Relaxed structures: Fm-3m Al(100) on P63cm YInO3(10-10)

10 cells of Al(100) on 1 of YInO3(10-10), with [01-3] along [1-210]; the film is strained by −0.2% and −2.5% in the plane and +1.7% along its normal. The learned potential PET-MAD placed the film on the substrate, for up to three pairs of terminations. DFT then relaxed up to 6 Å on each side of the interface, with the rest of the substrate held and the rest of the film rigid, and the same atoms of each slab alone.

The interface (60 Al, 24 In, 72 O and 24 Y atoms), relaxed in r2SCAN+rVV10:
180
Lattice="6.2753 0 0 0 12.2627 0 0 0 46.08" pbc="T T F"
O 6.052 2.427 6.688
O 1.762 4.937 6.668
O 0.228 8.56 6.684
O 4.513 11.066 6.666
O 2.142 0.913 6.829
In 1.819 2.919 6.835
O 4.137 7.045 6.828
In 4.459 9.051 6.834
Y 6.236 0.172 6.936
Y 0.041 6.306 6.938
O 5.317 5.012 8.386
O 0.959 11.144 8.386
In 5.152 2.899 8.492
O 3.095 3.286 8.535
Y 3.147 5.759 8.462
In 1.123 9.031 8.492
O 3.182 9.418 8.535
Y 3.128 11.89 8.463
O 5.113 0.788 8.732
O 1.164 6.92 8.734
O 2.005 0.805 10.181
O 4.271 6.937 10.18
O 6.238 3.218 10.313
O 0.038 9.351 10.313
In 2.071 2.882 10.351
Y 6.274 5.733 10.382
In 4.205 9.013 10.351
Y 0.001 11.864 10.382
O 2.175 4.975 10.5
O 4.102 11.105 10.501
Y 3.138 0.061 12.154
O 5.413 0.8 12.154
O 3.138 2.484 12.154
In 5.23 2.879 12.154
O 5.056 4.981 12.154
Y 3.138 6.193 12.154
O 0.862 6.931 12.154
O 3.138 8.615 12.154
In 1.046 9.011 12.154
O 1.22 11.112 12.154
O 2.179 4.981 13.815
O 4.097 11.112 13.815
In 2.092 2.879 13.966
O 0 3.226 13.966
Y 0 5.758 13.966
In 4.184 9.011 13.966
O 0 9.357 13.966
Y 0 11.889 13.966
O 2 0.8 14.125
O 4.275 6.931 14.125
O 5.138 0.8 15.618
O 1.138 6.931 15.618
In 5.229 2.879 15.777
O 3.138 3.226 15.777
Y 3.138 5.758 15.777
In 1.046 9.011 15.777
O 3.138 9.357 15.777
Y 3.138 11.889 15.777
O 5.316 4.981 15.928
O 0.959 11.112 15.928
Y 0 0.061 17.589
O 2.275 0.8 17.589
O 0 2.484 17.589
In 2.092 2.879 17.589
O 1.918 4.981 17.589
Y 0 6.193 17.589
O 4 6.931 17.589
O 0 8.615 17.589
In 4.183 9.011 17.589
O 4.357 11.112 17.589
O 5.316 4.981 19.25
O 0.959 11.112 19.25
In 5.229 2.879 19.401
O 3.138 3.226 19.4
Y 3.138 5.758 19.4
In 1.046 9.011 19.401
O 3.138 9.357 19.4
Y 3.138 11.889 19.4
O 5.138 0.8 19.559
O 1.138 6.931 19.559
O 2 0.8 21.053
O 4.275 6.931 21.053
In 2.092 2.879 21.212
O 0 3.226 21.212
Y 0 5.758 21.212
In 4.184 9.011 21.212
O 0 9.357 21.212
Y 0 11.889 21.212
O 2.179 4.981 21.363
O 4.097 11.112 21.363
Y 3.116 0.062 22.939
O 5.412 0.812 23.02
O 3.136 2.442 23.03
O 5.075 5.005 23.035
Y 3.158 6.237 22.973
O 0.866 6.948 22.995
O 1.212 11.109 22.985
In 5.222 2.917 23.065
O 3.172 8.642 23.08
In 1.052 9.012 23.099
O 2.242 4.907 24.575
O 4.046 11.121 24.595
Y 6.209 11.884 24.691
In 2.057 2.843 24.822
Y 0.093 5.786 24.828
O 6.237 3.243 24.922
In 4.233 9.029 24.939
O 1.914 0.74 24.983
O 4.395 6.948 24.966
O 0.089 9.523 24.999
O 1.538 7.029 25.971
Y 3.212 5.725 26.397
O 5.201 0.499 26.509
O 3.307 3.209 26.521
Y 3.115 11.937 26.457
O 3.225 9.612 26.758
In 5.529 2.903 26.948
In 1.062 8.808 26.889
O 5.39 5.219 26.992
O 1.135 11.448 27.623
Al 2.615 2.888 28.147
Al 5.787 12.092 28.077
Al 4.052 9.754 28.456
Al 5.68 5.708 28.687
Al 0.087 8.39 29.303
Al 1.835 11.084 29.288
Al 0.285 2.197 29.371
Al 1.922 5.032 29.384
Al 3.528 7.258 29.377
Al 3.648 0.932 29.454
Al 2.542 9.122 31.105
Al 2.558 2.953 31.165
Al 6.272 4.221 31.181
Al 0.01 10.35 31.206
Al 1.309 0.511 31.316
Al 3.852 5.391 31.289
Al 1.277 6.731 31.314
Al 3.825 11.487 31.42
Al 5.07 1.735 31.505
Al 5.023 7.875 31.5
Al 0.696 2.379 33.335
Al 4.415 3.586 33.315
Al 1.915 4.801 33.3
Al 5.709 6.02 33.327
Al 0.694 8.527 33.322
Al 1.919 10.931 33.298
Al 5.721 12.13 33.34
Al 3.16 1.119 33.371
Al 3.145 7.234 33.351
Al 4.398 9.692 33.361
Al 1.293 0.51 35.366
Al 5.058 1.736 35.366
Al 2.548 2.962 35.366
Al 0.038 4.189 35.366
Al 3.803 5.415 35.366
Al 1.293 6.641 35.366
Al 5.058 7.867 35.366
Al 2.548 9.094 35.366
Al 0.038 10.32 35.366
Al 3.803 11.546 35.366
Al 3.174 1.123 37.403
Al 0.664 2.349 37.403
Al 4.429 3.575 37.403
Al 1.919 4.802 37.403
Al 5.685 6.028 37.403
Al 3.174 7.254 37.403
Al 0.664 8.48 37.403
Al 4.429 9.707 37.403
Al 1.919 10.933 37.403
Al 5.685 12.159 37.403
Al 1.294 0.508 39.454
Al 5.059 1.735 39.454
Al 2.549 2.961 39.454
Al 0.039 4.187 39.454
Al 3.804 5.413 39.454
Al 1.294 6.64 39.454
Al 5.059 7.866 39.454
Al 2.549 9.092 39.454
Al 0.039 10.318 39.454
Al 3.804 11.545 39.454

The slab of P63cm YInO3(10-10) alone (24 In, 72 O and 24 Y atoms), relaxed in r2SCAN+rVV10:
120
Lattice="6.2753 0 0 0 12.2627 0 0 0 33.6" pbc="T T F"
O 6.052 2.427 6.777
O 1.762 4.937 6.757
O 0.228 8.56 6.773
O 4.513 11.066 6.755
O 2.142 0.913 6.918
In 1.819 2.919 6.924
O 4.137 7.045 6.917
In 4.459 9.051 6.923
Y 6.236 0.172 7.026
Y 0.041 6.306 7.027
O 5.317 5.012 8.475
O 0.959 11.144 8.475
In 5.152 2.899 8.581
O 3.095 3.286 8.624
Y 3.147 5.759 8.551
In 1.123 9.031 8.581
O 3.182 9.418 8.624
Y 3.128 11.89 8.552
O 5.113 0.788 8.821
O 1.164 6.92 8.822
O 2.005 0.805 10.27
O 4.271 6.937 10.269
In 2.071 2.882 10.441
O 6.238 3.218 10.402
In 4.205 9.013 10.44
O 0.038 9.351 10.402
Y 6.274 5.733 10.471
Y 0.001 11.864 10.471
O 2.175 4.975 10.589
O 4.102 11.105 10.59
Y 3.138 0.061 12.243
O 5.413 0.8 12.243
O 3.138 2.484 12.243
In 5.23 2.879 12.243
O 5.056 4.981 12.243
Y 3.138 6.193 12.243
O 0.862 6.931 12.243
O 3.138 8.615 12.243
In 1.046 9.011 12.243
O 1.22 11.112 12.243
O 2.179 4.981 13.904
O 4.097 11.112 13.904
In 2.092 2.879 14.055
O 0 3.226 14.055
Y 0 5.758 14.055
In 4.184 9.011 14.055
O 0 9.357 14.055
Y 0 11.889 14.055
O 2 0.8 14.214
O 4.275 6.931 14.214
O 5.138 0.8 15.707
O 1.138 6.931 15.707
In 5.229 2.879 15.866
O 3.138 3.226 15.866
Y 3.138 5.758 15.866
In 1.046 9.011 15.866
O 3.138 9.357 15.866
Y 3.138 11.889 15.866
O 5.316 4.981 16.017
O 0.959 11.112 16.017
Y 0 0.061 17.678
O 2.275 0.8 17.678
O 0 2.484 17.678
In 2.092 2.879 17.678
O 1.918 4.981 17.678
Y 0 6.193 17.678
O 4 6.931 17.678
O 0 8.615 17.678
In 4.183 9.011 17.678
O 4.357 11.112 17.678
O 5.316 4.981 19.339
O 0.959 11.112 19.339
In 5.229 2.879 19.489
O 3.138 3.226 19.489
Y 3.138 5.758 19.489
In 1.046 9.011 19.489
O 3.138 9.357 19.489
Y 3.138 11.889 19.489
O 5.138 0.8 19.648
O 1.138 6.931 19.648
O 2 0.8 21.142
O 4.275 6.931 21.142
In 2.092 2.879 21.301
O 0 3.226 21.301
Y 0 5.758 21.301
In 4.184 9.011 21.301
O 0 9.357 21.301
Y 0 11.889 21.301
O 2.179 4.981 21.452
O 4.097 11.112 21.452
Y 3.141 0.075 23.074
O 5.412 0.807 23.1
O 3.102 2.484 23.141
In 5.207 2.882 23.1
O 5.061 4.983 23.124
Y 3.134 6.206 23.074
O 0.864 6.939 23.1
O 3.174 8.615 23.141
In 1.068 9.013 23.1
O 1.215 11.114 23.124
O 2.144 4.973 24.702
O 4.131 11.104 24.702
O 6.238 3.177 24.914
O 0.037 9.309 24.913
In 2.027 2.84 24.97
Y 6.272 5.752 24.979
In 4.248 8.971 24.97
Y 0.003 11.884 24.979
O 2.009 0.741 25.081
O 4.266 6.872 25.08
Y 3.136 5.636 26.523
Y 3.139 11.767 26.523
O 4.946 0.849 26.56
In 4.985 2.866 26.634
O 1.329 6.981 26.559
In 1.291 8.998 26.633
O 2.94 3.34 26.758
O 5.234 4.889 26.834
O 3.335 9.471 26.758
O 1.041 11.02 26.834

The strained slab of Fm-3m Al(100) alone (60 Al atoms), relaxed in r2SCAN+rVV10:
60
Lattice="6.2753 0 0 0 12.2627 0 0 0 24" pbc="T T F"
Al 3.179 1.131 7.025
Al 0.669 2.357 7.025
Al 4.435 3.584 7.025
Al 1.925 4.81 7.025
Al 5.69 6.036 7.025
Al 3.179 7.263 7.025
Al 0.669 8.489 7.025
Al 4.435 9.715 7.025
Al 1.925 10.941 7.025
Al 5.69 12.168 7.025
Al 1.297 0.518 9.043
Al 5.062 1.744 9.043
Al 2.552 2.971 9.043
Al 0.042 4.197 9.043
Al 3.807 5.423 9.043
Al 1.297 6.649 9.043
Al 5.062 7.876 9.043
Al 2.552 9.102 9.043
Al 0.042 10.328 9.043
Al 3.807 11.555 9.043
Al 3.179 1.131 11.03
Al 0.669 2.358 11.03
Al 4.434 3.584 11.03
Al 1.924 4.81 11.03
Al 5.689 6.037 11.03
Al 3.179 7.263 11.03
Al 0.669 8.489 11.03
Al 4.434 9.715 11.03
Al 1.924 10.942 11.03
Al 5.689 12.168 11.03
Al 1.296 0.518 13.018
Al 5.061 1.744 13.018
Al 2.551 2.971 13.018
Al 0.041 4.197 13.018
Al 3.806 5.423 13.018
Al 1.296 6.65 13.018
Al 5.061 7.876 13.018
Al 2.551 9.102 13.018
Al 0.041 10.328 13.018
Al 3.806 11.555 13.018
Al 3.178 1.131 15.055
Al 0.668 2.357 15.055
Al 4.433 3.584 15.055
Al 1.923 4.81 15.055
Al 5.688 6.036 15.055
Al 3.178 7.263 15.055
Al 0.668 8.489 15.055
Al 4.433 9.715 15.055
Al 1.923 10.941 15.055
Al 5.688 12.168 15.055
Al 1.298 0.517 17.106
Al 5.063 1.743 17.106
Al 2.553 2.969 17.106
Al 0.043 4.195 17.106
Al 3.808 5.422 17.106
Al 1.298 6.648 17.106
Al 5.063 7.874 17.106
Al 2.553 9.101 17.106
Al 0.043 10.327 17.106
Al 3.808 11.553 17.106

The interface (60 Al, 24 In, 72 O and 24 Y atoms), relaxed in r2SCAN+rVV10:
180
Lattice="6.2753 0 0 0 12.2627 0 0 0 46.08" pbc="T T F"
O 5.228 4.878 6.618
O 1.048 11.01 6.617
O 2.921 3.334 6.69
O 3.358 9.468 6.687
In 4.972 2.863 6.836
In 1.307 8.996 6.836
O 4.954 0.848 6.878
Y 3.131 5.629 6.932
O 1.327 6.981 6.876
Y 3.145 11.763 6.932
O 2.01 0.744 8.373
O 4.266 6.876 8.37
In 2.024 2.843 8.491
Y 6.27 5.746 8.479
In 4.252 8.974 8.488
Y 0.005 11.876 8.479
O 6.24 3.187 8.552
O 0.037 9.319 8.552
O 2.148 4.976 8.753
O 4.128 11.107 8.753
O 3.102 2.491 10.32
O 5.061 4.984 10.333
O 3.176 8.622 10.318
O 1.215 11.115 10.335
Y 3.141 0.08 10.385
O 5.41 0.811 10.355
In 5.206 2.884 10.364
Y 3.135 6.211 10.385
O 0.866 6.943 10.354
In 1.071 9.016 10.363
O 2.179 4.981 12.008
O 4.097 11.112 12.008
In 2.092 2.879 12.159
O 0 3.226 12.159
Y 0 5.758 12.159
In 4.184 9.011 12.159
O 0 9.357 12.159
Y 0 11.889 12.159
O 2 0.8 12.318
O 4.275 6.931 12.318
O 5.138 0.8 13.812
O 1.138 6.931 13.812
In 5.229 2.879 13.971
O 3.138 3.226 13.971
Y 3.138 5.758 13.971
In 1.046 9.011 13.971
O 3.138 9.357 13.971
Y 3.138 11.889 13.971
O 5.316 4.981 14.121
O 0.959 11.112 14.121
Y 0 0.061 15.782
O 2.275 0.8 15.782
O 0 2.484 15.782
In 2.092 2.879 15.782
O 1.918 4.981 15.782
Y 0 6.193 15.782
O 4 6.931 15.782
O 0 8.615 15.782
In 4.183 9.011 15.782
O 4.357 11.112 15.782
O 5.316 4.981 17.443
O 0.959 11.112 17.443
In 5.229 2.879 17.594
O 3.138 3.226 17.594
Y 3.138 5.758 17.594
In 1.046 9.011 17.594
O 3.138 9.357 17.594
Y 3.138 11.889 17.594
O 5.138 0.8 17.753
O 1.138 6.931 17.753
O 2 0.8 19.246
O 4.275 6.931 19.246
In 2.092 2.879 19.405
O 0 3.226 19.405
Y 0 5.758 19.405
In 4.184 9.011 19.405
O 0 9.357 19.405
Y 0 11.889 19.405
O 2.179 4.981 19.556
O 4.097 11.112 19.556
Y 3.138 0.061 21.217
O 5.413 0.8 21.217
O 3.138 2.484 21.217
In 5.23 2.879 21.217
O 5.056 4.981 21.217
Y 3.138 6.193 21.217
O 0.862 6.931 21.217
O 3.138 8.615 21.217
In 1.046 9.011 21.217
O 1.22 11.112 21.217
O 2.167 4.966 22.847
O 4.126 11.068 22.826
O 0.002 3.246 23.023
Y 0.009 5.73 22.966
Y 0.005 11.864 22.977
In 2.092 2.859 23.101
In 4.21 8.977 23.058
O 0.046 9.281 23.097
O 2.012 0.782 23.184
O 4.253 6.888 23.191
O 5.117 0.817 24.578
Y 3.144 5.722 24.721
Y 3.175 11.833 24.717
O 1.135 6.855 24.767
In 5.228 2.9 24.864
O 5.305 5.008 24.937
O 3.216 9.356 24.918
O 3.094 3.327 24.957
In 1.11 8.997 24.952
O 0.971 11.121 24.972
O 0.348 2.463 26.322
Y 0.096 0.247 26.435
Y 6.108 6.236 26.498
O 3.89 6.855 26.529
O 4.445 11.288 26.541
O 2.371 0.631 26.656
O 0.084 8.532 26.819
In 4.19 9.128 26.885
In 2.342 2.812 27.016
O 1.693 5.429 27.515
Al 3.334 11.959 27.811
Al 2.914 6.706 28.04
Al 0.8 8.51 28.59
Al 1.205 4.864 29.219
Al 3.854 3.565 29.299
Al 0.038 2.448 29.401
Al 1.311 11.009 29.411
Al 5.166 0.029 29.546
Al 5.084 6.17 29.509
Al 3.752 9.605 29.483
Al 3.111 5.484 31.196
Al 0.729 6.762 31.247
Al 1.942 3.02 31.283
Al 1.896 9.147 31.347
Al 5.689 10.335 31.347
Al 0.729 0.611 31.39
Al 4.418 1.841 31.381
Al 5.686 4.28 31.402
Al 4.431 7.909 31.413
Al 3.177 11.651 31.365
Al 3.795 3.685 33.34
Al 1.297 4.867 33.307
Al 2.569 7.297 33.345
Al 2.558 1.214 33.375
Al 0.035 2.425 33.389
Al 5.085 6.094 33.387
Al 0.047 8.537 33.356
Al 3.793 9.789 33.372
Al 1.286 10.992 33.383
Al 5.084 12.222 33.369
Al 0.674 0.579 35.384
Al 4.439 1.805 35.384
Al 1.929 3.031 35.384
Al 5.694 4.258 35.384
Al 3.184 5.484 35.384
Al 0.674 6.71 35.384
Al 4.439 7.936 35.384
Al 1.929 9.163 35.384
Al 5.694 10.389 35.384
Al 3.184 11.615 35.384
Al 2.556 1.192 37.421
Al 0.046 2.418 37.421
Al 3.811 3.644 37.421
Al 1.301 4.871 37.421
Al 5.066 6.097 37.421
Al 2.556 7.323 37.421
Al 0.046 8.549 37.421
Al 3.811 9.776 37.421
Al 1.301 11.002 37.421
Al 5.066 12.228 37.421
Al 0.675 0.577 39.472
Al 4.441 1.804 39.472
Al 1.931 3.03 39.472
Al 5.696 4.256 39.472
Al 3.186 5.482 39.472
Al 0.675 6.709 39.472
Al 4.441 7.935 39.472
Al 1.931 9.161 39.472
Al 5.696 10.387 39.472
Al 3.186 11.614 39.472

The slab of P63cm YInO3(10-10) alone (24 In, 72 O and 24 Y atoms), relaxed in r2SCAN+rVV10:
120
Lattice="6.2753 0 0 0 12.2627 0 0 0 33.6" pbc="T T F"
O 2.921 3.334 6.829
O 5.228 4.878 6.757
O 3.358 9.468 6.826
O 1.048 11.01 6.756
O 4.954 0.848 7.017
In 4.972 2.863 6.975
O 1.327 6.981 7.015
In 1.307 8.996 6.975
Y 3.131 5.629 7.071
Y 3.145 11.763 7.071
O 2.01 0.744 8.512
O 4.266 6.876 8.509
In 2.024 2.843 8.63
Y 6.27 5.746 8.618
In 4.252 8.974 8.627
Y 0.005 11.876 8.618
O 6.24 3.187 8.691
O 0.037 9.319 8.691
O 2.148 4.976 8.892
O 4.128 11.107 8.892
Y 3.141 0.08 10.524
O 5.41 0.811 10.494
O 3.102 2.491 10.459
In 5.206 2.884 10.502
O 5.061 4.984 10.472
Y 3.135 6.211 10.524
O 0.866 6.943 10.493
O 3.176 8.622 10.457
In 1.071 9.016 10.502
O 1.215 11.115 10.474
O 2.179 4.981 12.147
O 4.097 11.112 12.147
In 2.092 2.879 12.298
O 0 3.226 12.298
Y 0 5.758 12.298
In 4.184 9.011 12.298
O 0 9.357 12.298
Y 0 11.889 12.298
O 2 0.8 12.457
O 4.275 6.931 12.457
O 5.138 0.8 13.951
O 1.138 6.931 13.951
In 5.229 2.879 14.109
O 3.138 3.226 14.11
Y 3.138 5.758 14.11
In 1.046 9.011 14.109
O 3.138 9.357 14.11
Y 3.138 11.889 14.11
O 5.316 4.981 14.26
O 0.959 11.112 14.26
Y 0 0.061 15.921
O 2.275 0.8 15.921
O 0 2.484 15.921
In 2.092 2.879 15.921
O 1.918 4.981 15.921
Y 0 6.193 15.921
O 4 6.931 15.921
O 0 8.615 15.921
In 4.183 9.011 15.921
O 4.357 11.112 15.921
O 5.316 4.981 17.582
O 0.959 11.112 17.582
In 5.229 2.879 17.733
O 3.138 3.226 17.733
Y 3.138 5.758 17.733
In 1.046 9.011 17.733
O 3.138 9.357 17.733
Y 3.138 11.889 17.733
O 5.138 0.8 17.892
O 1.138 6.931 17.892
O 2 0.8 19.385
O 4.275 6.931 19.385
In 2.092 2.879 19.544
O 0 3.226 19.544
Y 0 5.758 19.544
In 4.184 9.011 19.544
O 0 9.357 19.544
Y 0 11.889 19.544
O 2.179 4.981 19.695
O 4.097 11.112 19.695
Y 3.138 0.061 21.356
O 5.413 0.8 21.356
O 3.138 2.484 21.356
In 5.23 2.879 21.356
O 5.056 4.981 21.356
Y 3.138 6.193 21.356
O 0.862 6.931 21.356
O 3.138 8.615 21.356
In 1.046 9.011 21.356
O 1.22 11.112 21.356
O 2.172 4.977 23.006
O 4.103 11.108 23.006
Y 6.274 5.741 23.128
Y 0.001 11.872 23.128
In 2.072 2.883 23.162
O 6.24 3.223 23.196
In 4.203 9.014 23.162
O 0.036 9.354 23.196
O 2.006 0.805 23.326
O 4.27 6.936 23.325
O 5.113 0.792 24.769
O 1.162 6.923 24.769
In 5.156 2.901 25.017
O 3.094 3.29 24.978
Y 3.143 5.765 25.043
In 1.12 9.033 25.017
O 3.181 9.422 24.978
Y 3.132 11.896 25.043
O 5.315 5.016 25.118
O 0.96 11.148 25.118
Y 6.242 0.171 26.569
Y 0.033 6.302 26.569
O 2.145 0.911 26.667
In 1.832 2.922 26.681
O 4.131 7.043 26.667
In 4.443 9.054 26.681
O 6.071 2.425 26.814
O 1.758 4.943 26.821
O 0.204 8.557 26.814
O 4.518 11.074 26.821

The interface (60 Al, 24 In, 72 O and 24 Y atoms), relaxed in r2SCAN+rVV10:
180
Lattice="6.2753 0 0 0 12.2627 0 0 0 46.08" pbc="T T F"
O 1.78 0.902 6.717
O 4.501 7.035 6.715
O 6.059 3.372 6.771
O 0.222 9.507 6.771
In 1.829 2.915 6.926
O 2.108 4.929 6.942
In 4.45 9.046 6.924
O 4.168 11.06 6.94
Y 6.204 5.663 7.014
Y 0.073 11.796 7.014
Y 3.153 0.065 8.556
O 5.403 0.773 8.601
O 3.108 2.478 8.628
In 5.172 2.873 8.58
Y 3.123 6.197 8.556
O 0.874 6.904 8.599
O 3.17 8.61 8.625
In 1.104 9.005 8.579
O 5.02 5.004 8.705
O 1.257 11.135 8.705
O 2.168 4.977 10.273
O 4.108 11.108 10.273
In 2.075 2.879 10.444
O 6.245 3.198 10.408
In 4.2 9.011 10.442
O 0.031 9.33 10.408
Y 6.27 5.757 10.478
Y 0.006 11.888 10.478
O 2.009 0.809 10.606
O 4.267 6.94 10.605
O 5.138 0.8 12.086
O 1.138 6.931 12.086
In 5.229 2.879 12.245
O 3.138 3.226 12.245
Y 3.138 5.758 12.245
In 1.046 9.011 12.245
O 3.138 9.357 12.245
Y 3.138 11.889 12.245
O 5.316 4.981 12.396
O 0.959 11.112 12.396
Y 0 0.061 14.057
O 2.275 0.8 14.057
O 0 2.484 14.057
In 2.092 2.879 14.057
O 1.918 4.981 14.057
Y 0 6.193 14.057
O 4 6.931 14.057
O 0 8.615 14.057
In 4.183 9.011 14.057
O 4.357 11.112 14.057
O 5.316 4.981 15.718
O 0.959 11.112 15.718
In 5.229 2.879 15.868
O 3.138 3.226 15.868
Y 3.138 5.758 15.868
In 1.046 9.011 15.868
O 3.138 9.357 15.868
Y 3.138 11.889 15.868
O 5.138 0.8 16.027
O 1.138 6.931 16.027
O 2 0.8 17.521
O 4.275 6.931 17.521
In 2.092 2.879 17.68
O 0 3.226 17.68
Y 0 5.758 17.68
In 4.184 9.011 17.68
O 0 9.357 17.68
Y 0 11.889 17.68
O 2.179 4.981 17.83
O 4.097 11.112 17.83
Y 3.138 0.061 19.491
O 5.413 0.8 19.491
O 3.138 2.484 19.491
In 5.23 2.879 19.491
O 5.056 4.981 19.491
Y 3.138 6.193 19.491
O 0.862 6.931 19.491
O 3.138 8.615 19.491
In 1.046 9.011 19.491
O 1.22 11.112 19.491
O 2.179 4.981 21.152
O 4.097 11.112 21.152
In 2.092 2.879 21.303
O 0 3.226 21.303
Y 0 5.758 21.303
In 4.184 9.011 21.303
O 0 9.357 21.303
Y 0 11.889 21.303
O 2 0.8 21.462
O 4.275 6.931 21.462
O 1.169 6.958 22.895
O 5.13 0.801 22.982
Y 3.128 5.728 23.041
In 5.204 2.868 23.146
In 1.048 9.059 23.143
O 3.122 9.396 23.068
Y 3.128 11.91 23.065
O 3.083 3.228 23.203
O 5.324 4.974 23.244
O 0.936 11.158 23.352
Y 0.014 6.237 24.72
O 4.049 6.916 24.785
O 6.26 8.577 24.924
In 4.152 9.008 24.88
O 4.392 11.122 24.866
Y 6.213 0.105 24.985
O 2.211 0.81 24.977
O 1.939 5.091 24.96
O 6.173 2.493 25.053
In 2.042 2.932 25.101
O 2.68 9.406 26.245
Y 3.342 5.849 26.535
Y 2.991 11.659 26.505
O 5.562 5.296 26.588
O 3.127 3.573 26.925
In 0.726 9.06 26.902
O 0.778 11.338 26.938
In 5.225 2.848 26.971
O 4.689 0.679 27.139
O 1.526 6.735 27.581
Al 0.269 5.498 28.072
Al 2.63 3.797 28.768
Al 0.747 11.327 28.782
Al 4.667 0.435 28.944
Al 2.075 7.456 29.22
Al 5.627 8.728 29.225
Al 3.248 10.063 29.308
Al 2.06 1.326 29.375
Al 6.185 3.049 29.387
Al 4.442 6.184 29.498
Al 4.008 2.098 31.11
Al 1.356 9.44 31.123
Al 5.194 10.678 31.11
Al 0.159 0.808 31.175
Al 0.194 6.945 31.173
Al 2.597 5.665 31.272
Al 3.891 8.2 31.317
Al 2.704 11.858 31.293
Al 1.522 3.237 31.417
Al 5.219 4.504 31.386
Al 4.585 0.208 33.216
Al 2.03 7.59 33.234
Al 5.818 8.809 33.211
Al 0.806 11.25 33.218
Al 2.105 1.416 33.309
Al 5.855 2.617 33.291
Al 3.355 3.876 33.307
Al 0.786 5.137 33.3
Al 4.541 6.366 33.312
Al 3.321 10.028 33.293
Al 0.183 0.826 35.294
Al 3.949 2.052 35.294
Al 1.438 3.278 35.294
Al 5.204 4.505 35.294
Al 2.693 5.731 35.294
Al 0.183 6.957 35.294
Al 3.949 8.184 35.294
Al 1.438 9.41 35.294
Al 5.204 10.636 35.294
Al 2.693 11.862 35.294
Al 4.575 0.212 37.331
Al 2.065 1.439 37.331
Al 5.83 2.665 37.331
Al 3.32 3.891 37.331
Al 0.81 5.118 37.331
Al 4.575 6.344 37.331
Al 2.065 7.57 37.331
Al 5.83 8.796 37.331
Al 3.32 10.023 37.331
Al 0.81 11.249 37.331
Al 0.185 0.824 39.382
Al 3.95 2.051 39.382
Al 1.44 3.277 39.382
Al 5.205 4.503 39.382
Al 2.695 5.729 39.382
Al 0.185 6.956 39.382
Al 3.95 8.182 39.382
Al 1.44 9.408 39.382
Al 5.205 10.634 39.382
Al 2.695 11.861 39.382

The slab of P63cm YInO3(10-10) alone (24 In, 72 O and 24 Y atoms), relaxed in r2SCAN+rVV10:
120
Lattice="6.2753 0 0 0 12.2627 0 0 0 33.6" pbc="T T F"
O 1.78 0.902 6.744
O 4.501 7.035 6.742
O 6.059 3.372 6.799
O 0.222 9.507 6.798
In 1.829 2.915 6.953
O 2.108 4.929 6.969
Y 6.204 5.663 7.042
In 4.45 9.046 6.952
O 4.168 11.06 6.967
Y 0.073 11.796 7.042
Y 3.153 0.065 8.583
O 5.403 0.773 8.628
In 5.172 2.873 8.608
Y 3.123 6.197 8.583
O 0.874 6.904 8.627
In 1.104 9.005 8.606
O 3.108 2.478 8.655
O 5.02 5.004 8.732
O 3.17 8.61 8.652
O 1.257 11.135 8.732
O 2.168 4.977 10.3
O 4.108 11.108 10.301
O 6.245 3.198 10.436
O 0.031 9.33 10.435
In 2.075 2.879 10.471
Y 6.27 5.757 10.505
In 4.2 9.011 10.47
Y 0.006 11.888 10.505
O 2.009 0.809 10.633
O 4.267 6.94 10.632
O 5.138 0.8 12.114
O 1.138 6.931 12.114
In 5.229 2.879 12.272
O 3.138 3.226 12.273
Y 3.138 5.758 12.273
In 1.046 9.011 12.272
O 3.138 9.357 12.273
Y 3.138 11.889 12.273
O 5.316 4.981 12.423
O 0.959 11.112 12.423
Y 0 0.061 14.084
O 2.275 0.8 14.084
O 0 2.484 14.084
In 2.092 2.879 14.084
O 1.918 4.981 14.084
Y 0 6.193 14.084
O 4 6.931 14.084
O 0 8.615 14.084
In 4.183 9.011 14.084
O 4.357 11.112 14.084
O 5.316 4.981 15.745
O 0.959 11.112 15.745
In 5.229 2.879 15.896
O 3.138 3.226 15.896
Y 3.138 5.758 15.896
In 1.046 9.011 15.896
O 3.138 9.357 15.896
Y 3.138 11.889 15.896
O 5.138 0.8 16.055
O 1.138 6.931 16.055
O 2 0.8 17.548
O 4.275 6.931 17.548
In 2.092 2.879 17.707
O 0 3.226 17.707
Y 0 5.758 17.707
In 4.184 9.011 17.707
O 0 9.357 17.707
Y 0 11.889 17.707
O 2.179 4.981 17.858
O 4.097 11.112 17.858
Y 3.138 0.061 19.519
O 5.413 0.8 19.519
O 3.138 2.484 19.519
In 5.23 2.879 19.519
O 5.056 4.981 19.519
Y 3.138 6.193 19.519
O 0.862 6.931 19.519
O 3.138 8.615 19.519
In 1.046 9.011 19.519
O 1.22 11.112 19.519
O 2.179 4.981 21.18
O 4.097 11.112 21.18
In 2.092 2.879 21.33
O 0 3.226 21.33
Y 0 5.758 21.33
In 4.184 9.011 21.33
O 0 9.357 21.33
Y 0 11.889 21.33
O 2 0.8 21.489
O 4.275 6.931 21.489
O 5.143 0.807 22.965
O 1.132 6.938 22.965
In 5.215 2.878 23.135
Y 3.134 5.763 23.098
In 1.061 9.01 23.135
Y 3.141 11.894 23.098
O 3.109 3.199 23.168
O 3.167 9.331 23.168
O 5.307 4.978 23.297
O 0.968 11.11 23.297
O 1.882 5.001 24.866
O 4.393 11.133 24.866
Y 0.012 0.06 25.015
O 2.265 0.771 24.969
O 6.245 2.473 24.952
In 2.035 2.872 24.994
Y 6.263 6.192 25.015
O 4.01 6.902 24.969
O 0.03 8.605 24.952
In 4.24 9.004 24.994
O 5.248 4.932 26.618
Y 3.071 5.666 26.558
O 1.027 11.064 26.618
Y 3.204 11.798 26.558
In 4.977 2.912 26.654
In 1.298 9.043 26.654
O 4.912 0.898 26.843
O 2.937 3.377 26.793
O 1.363 7.029 26.842
O 3.337 9.508 26.793
